Relaxed structures: P-3m1 MgCl2(0001) on P-3m1 SnS2(0001)

1 cell of MgCl2(0001) on 1 of SnS2(0001), with [2-1-10] along [11-20]; the film is strained by +1.4% and +1.4% in the plane and −0.7% along its normal. The learned potential PET-MAD placed the film on the substrate, for up to three pairs of terminations. DFT then relaxed up to 6 Å on each side of the interface, with the rest of the substrate held and the rest of the film rigid, and the same atoms of each slab alone.

The interface (8 Cl, 4 Mg, 8 S and 4 Sn atoms), relaxed in r2SCAN+rVV10:
24
Lattice="3.6639 0 0 -1.832 3.1731 0 0 0 57.6" pbc="T T F"
S 1.834 1.06 6.834
Sn 0.002 0.003 8.298
S 0 2.118 9.762
S 1.832 1.058 12.759
Sn 0 0 14.223
S 0 2.115 15.686
S 1.832 1.058 18.687
Sn 0 0 20.151
S 0 2.115 21.614
S 1.83 1.081 24.616
Sn -0.001 0.025 26.079
S -0.003 2.141 27.54
Cl 1.839 1.099 30.651
Mg 0.005 2.16 32.003
Cl 0.006 0.043 33.352
Cl 0.007 2.202 36.473
Mg 0.007 0.087 37.821
Cl 1.839 1.145 39.169
Cl 0.007 2.202 42.277
Mg 0.007 0.087 43.624
Cl 1.839 1.145 44.972
Cl 0.001 2.198 48.06
Mg -0.001 0.083 49.406
Cl 1.834 1.141 50.766

The strained slab of P-3m1 MgCl2(0001) alone (8 Cl and 4 Mg atoms), relaxed in r2SCAN+rVV10:
12
Lattice="3.6639 0 0 -1.832 3.1731 0 0 0 33.6" pbc="T T F"
Cl 1.847 1.148 6.734
Mg 0.016 2.208 8.093
Cl 0.012 0.089 9.44
Cl 0.007 2.202 12.573
Mg 0.007 0.087 13.921
Cl 1.839 1.145 15.269
Cl 0.007 2.202 18.377
Mg 0.007 0.087 19.724
Cl 1.839 1.145 21.072
Cl 0.001 2.198 24.16
Mg -0.001 0.083 25.506
Cl 1.834 1.141 26.866
